Relaxed structures from a DFT study of the reaction cyclo[CCCHCHCH]* → CHCHCHCC* on Al-terminated RuAl(100) precovered with 5.6 Cl per nm²

They can include metastable forms and reference structures, such as a clean host or a free molecule. Learned potentials proposed many of the starting structures, and made any amorphous part.

A slab (Al48Cl6Ru36), relaxed in rev-vdW-DF2 with the first 48 atoms held:
90
Lattice="10.7907 0 0 -4.1503 9.9606 0 0 0 25" pbc="T T F"
Al 0 0 6
Al 4.15 0.83 6
Al 8.3 1.66 6
Al 1.66 2.49 6
Al 5.81 3.32 6
Al -0.83 4.15 6
Al 3.32 4.98 6
Al 7.471 5.81 6
Al 0.83 6.64 6
Al 4.98 7.471 6
Al -1.66 8.3 6
Al 2.49 9.131 6
Ru 2.075 0.415 7.496
Ru 6.225 1.245 7.496
Ru -0.415 2.075 7.496
Ru 3.735 2.905 7.496
Ru 7.886 3.735 7.496
Ru 1.245 4.565 7.496
Ru 5.395 5.395 7.496
Ru -1.245 6.225 7.496
Ru 2.905 7.056 7.496
Ru 7.055 7.886 7.496
Ru 0.415 8.716 7.496
Ru 4.565 9.546 7.496
Al 0 0 8.993
Al 4.15 0.83 8.993
Al 8.3 1.66 8.993
Al 1.66 2.49 8.993
Al 5.81 3.32 8.993
Al -0.83 4.15 8.993
Al 3.32 4.98 8.993
Al 7.471 5.81 8.993
Al 0.83 6.64 8.993
Al 4.98 7.471 8.993
Al -1.66 8.3 8.993
Al 2.49 9.131 8.993
Ru 2.075 0.415 10.489
Ru 6.225 1.245 10.489
Ru -0.415 2.075 10.489
Ru 3.735 2.905 10.489
Ru 7.886 3.735 10.489
Ru 1.245 4.565 10.489
Ru 5.395 5.395 10.489
Ru -1.245 6.225 10.489
Ru 2.905 7.056 10.489
Ru 7.055 7.886 10.489
Ru 0.415 8.716 10.489
Ru 4.565 9.546 10.489
Al 4.15 0.816 11.972
Al 8.269 1.675 11.985
Al 1.637 2.486 11.981
Al 5.818 3.328 12.002
Al -0.834 4.15 11.994
Al 3.344 4.985 11.977
Al 7.505 5.796 11.995
Al 0.834 6.653 11.983
Al 4.968 7.487 11.983
Al -1.671 8.301 11.988
Al 2.484 9.13 11.98
Al -4.132 9.94 11.971
Ru -0.46 2.058 13.474
Ru 3.699 2.895 13.477
Ru 1.28 4.601 13.5
Ru 5.439 5.442 13.5
Ru -1.207 6.195 13.542
Ru 2.916 7.022 13.543
Ru 7.033 7.836 13.538
Ru 0.414 8.7 13.514
Ru 4.557 9.567 13.492
Ru 2.065 0.442 13.572
Ru 6.22 1.275 13.55
Ru 7.889 3.732 13.588
Al 4.162 0.821 14.79
Al -1.673 8.277 14.785
Al 2.501 9.12 14.793
Al 6.615 9.935 14.779
Al 1.573 2.538 14.894
Al 5.751 3.377 14.908
Al -0.767 4.107 14.916
Al 3.406 4.948 14.898
Al 8.27 1.657 15.01
Al 7.532 5.794 15.017
Al 0.851 6.661 15.003
Al 4.953 7.514 14.993
Cl 4.507 4.067 16.841
Cl 0.537 3.251 16.854
Cl 7.889 5.745 17.149
Cl 4.821 7.812 17.129
Cl 8.058 1.59 17.162
Cl 0.914 6.91 17.153
